Relaxed structures from a DFT study of these cases, among others:
- the removal of one surface atom as Pt(g) on bare Pt(111)
- the reaction 1/2 Br2(g) → Br(surface) on initially bare Pt(111), after adsorbing 1.2 Br per nm²
- the reaction Br(g) → Br(surface) on initially bare Pt(111), after adsorbing 1.2 Br per nm²
- the reaction HBr(g) → Br(surface) + 1/2 H2(g) on initially bare Pt(111), after adsorbing 1.2 Br per nm²
- the removal of one surface atom as Pt(g) on initially bare Pt(111), after adsorbing 1.2 Br per nm²
- the removal of one surface atom as PtBr2(g) on initially bare Pt(111), after adsorbing 3.7 Br per nm²
- the reaction 1/2 Br2(g) → Br(surface) on initially bare Pt(111), after adsorbing 3.7 Br per nm²
- the reaction Br(g) → Br(surface) on initially bare Pt(111), after adsorbing 3.7 Br per nm²

They can include metastable forms and reference structures, such as a clean host or a free molecule. Learned potentials proposed many of the starting structures, and made any amorphous part.

The starting surface (60 Pt atoms, net moment 14.6 μB), relaxed in r2SCAN+rVV10 with the first 24 atoms held:
60
Lattice="9.615 0 0 -4.8075 8.3268 0 0 0 29" pbc="T T F"
Pt 3.205 0 2
Pt 8.012 0 2
Pt 0.801 1.388 2
Pt 5.609 1.388 2
Pt -1.603 2.776 2
Pt 3.205 2.776 2
Pt 0.801 4.163 2
Pt 5.609 4.163 2
Pt -1.603 5.551 2
Pt 3.205 5.551 2
Pt -4.006 6.939 2
Pt 0.801 6.939 2
Pt 1.603 0 4.266
Pt 6.41 0 4.266
Pt -0.801 1.388 4.266
Pt 4.006 1.388 4.266
Pt 1.603 2.776 4.266
Pt 6.41 2.776 4.266
Pt -0.801 4.163 4.266
Pt 4.006 4.163 4.266
Pt -3.205 5.551 4.266
Pt 1.603 5.551 4.266
Pt -0.801 6.939 4.266
Pt 4.006 6.939 4.266
Pt 2.403 1.386 6.512
Pt 7.21 1.386 6.511
Pt 0.001 2.773 6.511
Pt 4.808 2.775 6.511
Pt -2.402 4.162 6.511
Pt 2.405 4.162 6.511
Pt 0.001 5.549 6.511
Pt 4.808 5.549 6.511
Pt -2.405 6.937 6.513
Pt 2.401 6.938 6.512
Pt -0.002 8.325 6.512
Pt 4.806 8.325 6.512
Pt 0.8 1.382 8.758
Pt 5.606 1.383 8.757
Pt 3.207 2.771 8.756
Pt 8.014 2.769 8.757
Pt 0.805 4.157 8.756
Pt 5.612 4.159 8.757
Pt -1.602 5.544 8.758
Pt 3.206 5.548 8.756
Pt 0.797 6.933 8.758
Pt 5.606 6.934 8.758
Pt -1.607 8.321 8.759
Pt 3.2 8.322 8.758
Pt 4.004 1.374 11.049
Pt 8.812 1.375 11.048
Pt 1.601 2.762 11.048
Pt 6.408 2.762 11.046
Pt -0.802 4.151 11.046
Pt 4.004 4.151 11.046
Pt 1.601 5.539 11.048
Pt 6.408 5.54 11.048
Pt -0.804 6.927 11.049
Pt 4.005 6.926 11.049
Pt 1.601 8.314 11.049
Pt -3.207 8.314 11.052

A coverage's candidates (1 Br and 60 Pt atoms, net moment 11.3 μB), relaxed in r2SCAN+rVV10 with the first 24 atoms held:
61
Lattice="9.615 0 0 -4.8075 8.3268 0 0 0 29" pbc="T T F"
Pt 3.205 0 2
Pt 8.012 0 2
Pt 0.801 1.388 2
Pt 5.609 1.388 2
Pt -1.603 2.776 2
Pt 3.205 2.776 2
Pt 0.801 4.163 2
Pt 5.609 4.163 2
Pt -1.603 5.551 2
Pt 3.205 5.551 2
Pt -4.006 6.939 2
Pt 0.801 6.939 2
Pt 1.603 0 4.266
Pt 6.41 0 4.266
Pt -0.801 1.388 4.266
Pt 4.006 1.388 4.266
Pt 1.603 2.776 4.266
Pt 6.41 2.776 4.266
Pt -0.801 4.163 4.266
Pt 4.006 4.163 4.266
Pt -3.205 5.551 4.266
Pt 1.603 5.551 4.266
Pt -0.801 6.939 4.266
Pt 4.006 6.939 4.266
Pt 9.612 0.003 6.512
Pt 2.402 1.386 6.51
Pt 7.215 1.387 6.512
Pt 0.011 2.795 6.521
Pt 4.818 2.753 6.521
Pt 2.408 4.162 6.513
Pt 7.21 4.162 6.51
Pt 4.804 5.545 6.513
Pt -0.004 5.554 6.513
Pt -2.429 6.937 6.521
Pt 2.403 6.938 6.517
Pt -0.004 8.322 6.513
Pt 0.799 1.391 8.749
Pt -1.6 2.776 8.749
Pt 3.206 2.767 8.748
Pt 5.608 4.153 8.748
Pt -1.611 5.549 8.748
Pt -1.612 8.321 8.748
Pt 5.618 1.362 8.801
Pt 0.811 4.182 8.801
Pt 3.201 5.55 8.766
Pt 0.801 6.936 8.766
Pt 5.58 6.935 8.801
Pt 3.201 8.321 8.765
Pt -0.792 1.406 11.034
Pt 4.015 4.131 11.032
Pt -0.836 6.932 11.032
Pt 1.629 0.012 11.065
Pt 6.352 0.086 11.06
Pt 3.969 1.398 11.064
Pt 1.597 2.732 11.064
Pt 6.405 2.805 11.065
Pt -0.838 4.138 11.064
Pt -3.179 5.525 11.064
Pt 1.544 5.452 11.059
Pt 4.108 6.932 11.06
Br 2.399 6.933 12.981

A coverage's candidates (3 Br and 60 Pt atoms), relaxed in r2SCAN+rVV10 with the first 24 atoms held:
63
Lattice="9.615 0 0 -4.8075 8.3268 0 0 0 29" pbc="T T F"
Pt 3.205 0 2
Pt 8.012 0 2
Pt 0.801 1.388 2
Pt 5.609 1.388 2
Pt -1.603 2.776 2
Pt 3.205 2.776 2
Pt 0.801 4.163 2
Pt 5.609 4.163 2
Pt -1.603 5.551 2
Pt 3.205 5.551 2
Pt -4.006 6.939 2
Pt 0.801 6.939 2
Pt 1.603 0 4.266
Pt 6.41 0 4.266
Pt -0.801 1.388 4.266
Pt 4.006 1.388 4.266
Pt 1.603 2.776 4.266
Pt 6.41 2.776 4.266
Pt -0.801 4.163 4.266
Pt 4.006 4.163 4.266
Pt -3.205 5.551 4.266
Pt 1.603 5.551 4.266
Pt -0.801 6.939 4.266
Pt 4.006 6.939 4.266
Pt 4.808 0.008 6.508
Pt 7.24 1.388 6.533
Pt 0.006 2.78 6.509
Pt 4.809 2.767 6.508
Pt -2.403 4.163 6.506
Pt 2.396 4.161 6.509
Pt 4.792 5.525 6.532
Pt -0.014 5.576 6.533
Pt -2.412 6.94 6.509
Pt 2.404 6.939 6.506
Pt -4.803 8.321 6.509
Pt 2.403 1.387 6.554
Pt 5.617 1.386 8.737
Pt 0.796 4.17 8.738
Pt 5.603 6.928 8.736
Pt 0.781 1.384 8.784
Pt -1.586 2.789 8.781
Pt 3.213 2.79 8.781
Pt 5.614 4.14 8.78
Pt 3.182 5.543 8.781
Pt -1.624 5.555 8.782
Pt 0.805 6.96 8.781
Pt -1.595 8.308 8.783
Pt 3.22 8.309 8.782
Pt 6.356 2.809 11.031
Pt -0.809 4.093 11.031
Pt 1.66 5.52 11.032
Pt -3.146 5.575 11.031
Pt 3.999 7 11.031
Pt 1.547 8.285 11.031
Pt 1.615 0.019 11.062
Pt -0.709 1.384 11.079
Pt 3.975 1.384 11.061
Pt 1.616 2.745 11.062
Pt 3.958 4.077 11.076
Pt -0.849 7.016 11.078
Br 7.19 1.384 13.044
Br 0.014 5.529 13.044
Br 4.82 5.569 13.044

A gas (2 Br and 1 Pt atoms, net moment 2 μB), relaxed in r2SCAN+rVV10:
3
pbc="F F F"
Pt 0 0 0.001
Br 2.279 -0.017 0.016
Br -2.279 0.017 -0.017

A coverage's candidates (4 Br and 60 Pt atoms), relaxed in r2SCAN+rVV10 with the first 24 atoms held:
64
Lattice="9.615 0 0 -4.8075 8.3268 0 0 0 29" pbc="T T F"
Pt 3.205 0 2
Pt 8.012 0 2
Pt 0.801 1.388 2
Pt 5.609 1.388 2
Pt -1.603 2.776 2
Pt 3.205 2.776 2
Pt 0.801 4.163 2
Pt 5.609 4.163 2
Pt -1.603 5.551 2
Pt 3.205 5.551 2
Pt -4.006 6.939 2
Pt 0.801 6.939 2
Pt 1.603 0 4.266
Pt 6.41 0 4.266
Pt -0.801 1.388 4.266
Pt 4.006 1.388 4.266
Pt 1.603 2.776 4.266
Pt 6.41 2.776 4.266
Pt -0.801 4.163 4.266
Pt 4.006 4.163 4.266
Pt -3.205 5.551 4.266
Pt 1.603 5.551 4.266
Pt -0.801 6.939 4.266
Pt 4.006 6.939 4.266
Pt 0.003 0.002 6.51
Pt 4.819 0.021 6.51
Pt 2.394 1.387 6.525
Pt 7.229 1.406 6.517
Pt 0.008 2.765 6.526
Pt 4.82 2.798 6.516
Pt -2.388 4.182 6.51
Pt 2.408 4.168 6.51
Pt 4.799 5.549 6.528
Pt 0.016 5.571 6.516
Pt 2.409 6.929 6.53
Pt -2.394 6.962 6.517
Pt 5.622 1.403 8.739
Pt 3.214 2.767 8.732
Pt 0.796 4.164 8.732
Pt -1.59 5.567 8.739
Pt -4.001 6.929 8.735
Pt 3.199 8.323 8.735
Pt 3.223 0.032 8.789
Pt 0.778 1.34 8.833
Pt -1.578 2.804 8.79
Pt 5.629 4.19 8.789
Pt 3.18 5.502 8.839
Pt 0.819 6.966 8.79
Pt 1.59 2.745 10.987
Pt 6.405 2.748 10.993
Pt -0.812 6.915 10.994
Pt 3.992 6.905 10.993
Pt 3.963 1.319 11.071
Pt 8.82 1.335 11.097
Pt -0.831 4.086 11.072
Pt 3.965 4.144 11.1
Pt 1.614 5.501 11.101
Pt 6.369 5.478 11.065
Pt -3.248 8.306 11.094
Pt 1.569 8.251 11.067
Br 7.526 0.747 13.189
Br 4.142 2.732 13.187
Br 0.302 4.948 13.189
Br -3.084 6.889 13.182

A gas (4 Br and 1 Pt atoms, net moment 2 μB), relaxed in r2SCAN+rVV10:
5
pbc="F F F"
Pt 0 0 0
Br 0.684 1.188 1.946
Br 2.052 -1.205 0.015
Br -2.053 1.204 -0.014
Br -0.682 -1.187 -1.947

A coverage's candidates (6 Br and 60 Pt atoms), relaxed in r2SCAN+rVV10 with the first 24 atoms held:
66
Lattice="9.615 0 0 -4.8075 8.3268 0 0 0 29" pbc="T T F"
Pt 3.205 0 2
Pt 8.012 0 2
Pt 0.801 1.388 2
Pt 5.609 1.388 2
Pt -1.603 2.776 2
Pt 3.205 2.776 2
Pt 0.801 4.163 2
Pt 5.609 4.163 2
Pt -1.603 5.551 2
Pt 3.205 5.551 2
Pt -4.006 6.939 2
Pt 0.801 6.939 2
Pt 1.603 0 4.266
Pt 6.41 0 4.266
Pt -0.801 1.388 4.266
Pt 4.006 1.388 4.266
Pt 1.603 2.776 4.266
Pt 6.41 2.776 4.266
Pt -0.801 4.163 4.266
Pt 4.006 4.163 4.266
Pt -3.205 5.551 4.266
Pt 1.603 5.551 4.266
Pt -0.801 6.939 4.266
Pt 4.006 6.939 4.266
Pt 0.01 0.019 6.531
Pt 2.414 1.381 6.518
Pt 7.225 1.378 6.523
Pt -0.02 2.772 6.525
Pt 4.807 2.773 6.523
Pt 2.397 4.163 6.517
Pt 7.203 4.162 6.519
Pt -0.021 5.552 6.525
Pt 4.807 5.552 6.522
Pt -2.39 6.947 6.523
Pt 2.413 6.945 6.518
Pt 0.009 8.305 6.531
Pt 5.618 1.371 8.729
Pt 0.776 4.161 8.725
Pt -3.998 6.95 8.729
Pt 3.247 0.004 8.814
Pt 0.819 1.426 8.783
Pt 3.236 2.814 8.797
Pt 7.966 2.769 8.807
Pt 5.552 4.161 8.815
Pt 3.236 5.509 8.796
Pt -1.65 5.555 8.807
Pt 0.818 6.897 8.783
Pt 3.248 8.32 8.814
Pt 6.409 0 11.016
Pt 3.974 1.328 11.007
Pt 1.602 2.728 10.966
Pt 6.439 2.77 11.009
Pt -0.814 4.159 11.042
Pt -3.176 5.549 11.01
Pt 1.602 5.591 10.965
Pt 3.975 6.991 11.007
Pt -3.207 8.318 11.015
Pt -0.796 1.391 11.172
Pt -0.796 6.928 11.172
Br 4.992 2.338 13.005
Br 4.991 5.982 13.006
Br 1.849 4.161 13.057
Br -0.628 1.7 13.65
Pt -0.567 4.161 13.734
Br -0.628 6.622 13.65
Br 7.06 4.161 15.079

A gas (1 Br and 1 Pt atoms, net moment 1 μB), relaxed in r2SCAN+rVV10:
2
pbc="F F F"
Pt 0 0.008 -1.126
Br 0 -0.008 1.126

A coverage's candidates (9 Br and 60 Pt atoms, net moment 0.7 μB), relaxed in r2SCAN+rVV10 with the first 24 atoms held:
69
Lattice="9.615 0 0 -4.8075 8.3268 0 0 0 29" pbc="T T F"
Pt 3.205 0 2
Pt 8.012 0 2
Pt 0.801 1.388 2
Pt 5.609 1.388 2
Pt -1.603 2.776 2
Pt 3.205 2.776 2
Pt 0.801 4.163 2
Pt 5.609 4.163 2
Pt -1.603 5.551 2
Pt 3.205 5.551 2
Pt -4.006 6.939 2
Pt 0.801 6.939 2
Pt 1.603 0 4.266
Pt 6.41 0 4.266
Pt -0.801 1.388 4.266
Pt 4.006 1.388 4.266
Pt 1.603 2.776 4.266
Pt 6.41 2.776 4.266
Pt -0.801 4.163 4.266
Pt 4.006 4.163 4.266
Pt -3.205 5.551 4.266
Pt 1.603 5.551 4.266
Pt -0.801 6.939 4.266
Pt 4.006 6.939 4.266
Pt 2.414 1.368 6.515
Pt 7.192 1.392 6.524
Pt -0.004 2.79 6.511
Pt 4.792 2.754 6.529
Pt -2.403 4.176 6.529
Pt 2.409 4.166 6.51
Pt 4.805 5.546 6.49
Pt 0.015 5.579 6.548
Pt -2.384 6.947 6.519
Pt 2.398 6.964 6.537
Pt 4.803 8.315 6.506
Pt 4.81 -0.001 6.589
Pt 0.797 1.358 8.707
Pt 5.559 4.141 8.733
Pt 3.2 5.583 8.739
Pt -3.966 6.891 8.735
Pt 8.017 0.056 8.792
Pt 3.156 2.741 8.78
Pt -1.605 2.845 8.777
Pt 0.765 4.187 8.787
Pt -1.552 5.522 8.824
Pt 5.598 1.396 8.86
Pt 0.831 6.958 8.883
Pt -1.585 8.295 8.875
Pt 8.735 1.439 10.942
Pt 1.588 2.769 10.918
Pt 6.321 2.728 11.018
Pt 3.964 4.157 11.011
Pt 6.426 5.487 10.959
Pt 4.043 6.959 11.004
Pt -3.162 8.264 11.044
Pt 1.621 5.584 11.054
Pt -0.779 6.808 11.129
Pt 6.396 0.004 11.192
Pt 3.957 1.335 11.199
Br 0.037 2.756 12.832
Br 6.535 4.073 13.069
Br 2.774 4.937 13.18
Br -4.293 7.6 13.168
Br -0.763 6.323 13.491
Br 6.849 0.21 13.617
Br 3.598 1.603 13.622
Pt 0.003 8.254 14.97
Br 1.298 6.896 16.487
Br -1.878 8.269 16.478

A coverage's candidates (12 Br and 60 Pt atoms), relaxed in r2SCAN+rVV10 with the first 24 atoms held:
72
Lattice="9.615 0 0 -4.8075 8.3268 0 0 0 29" pbc="T T F"
Pt 3.205 0 2
Pt 8.012 0 2
Pt 0.801 1.388 2
Pt 5.609 1.388 2
Pt -1.603 2.776 2
Pt 3.205 2.776 2
Pt 0.801 4.163 2
Pt 5.609 4.163 2
Pt -1.603 5.551 2
Pt 3.205 5.551 2
Pt -4.006 6.939 2
Pt 0.801 6.939 2
Pt 1.603 0 4.266
Pt 6.41 0 4.266
Pt -0.801 1.388 4.266
Pt 4.006 1.388 4.266
Pt 1.603 2.776 4.266
Pt 6.41 2.776 4.266
Pt -0.801 4.163 4.266
Pt 4.006 4.163 4.266
Pt -3.205 5.551 4.266
Pt 1.603 5.551 4.266
Pt -0.801 6.939 4.266
Pt 4.006 6.939 4.266
Pt 0.011 0.021 6.544
Pt 7.204 1.385 6.492
Pt 0.024 2.788 6.548
Pt 4.8 2.76 6.518
Pt -2.4 4.168 6.507
Pt 2.415 4.156 6.516
Pt -0.01 5.538 6.534
Pt 4.804 5.573 6.521
Pt 2.406 6.947 6.523
Pt -2.404 6.95 6.522
Pt -0.022 8.321 6.519
Pt 2.405 1.386 6.566
Pt -1.572 2.809 8.742
Pt 5.59 4.155 8.711
Pt 0.772 6.933 8.73
Pt 0.813 1.411 8.838
Pt 5.606 1.364 8.753
Pt 3.195 2.794 8.811
Pt 0.781 4.204 8.844
Pt -1.637 5.503 8.82
Pt 3.213 5.609 8.789
Pt 5.57 6.956 8.822
Pt -1.634 8.299 8.841
Pt 3.252 8.321 8.795
Pt 6.395 0.025 10.92
Pt 6.42 2.803 10.916
Pt -0.786 1.473 10.982
Pt 3.961 4.117 10.963
Pt 6.389 5.533 10.969
Pt 1.57 5.551 10.992
Pt -0.875 6.889 11.016
Pt 1.511 0.015 11.111
Pt 3.976 1.345 11.108
Pt 1.57 2.813 11.096
Br 7.782 2.509 12.974
Br 4.982 5.107 12.993
Br 2.246 7.134 13.008
Br -0.992 6.029 13.328
Br 4.437 1.41 13.526
Br 1.497 3.425 13.468
Br -3.776 8.276 13.53
Pt 0.422 7.572 14.709
Pt 2.344 1.599 14.914
Br 6.746 0.669 15.995
Br 1.163 5.658 16.022
Br 3.551 3.223 16.305
Br -1.478 8.03 16.275
Br 0.404 1.749 16.379
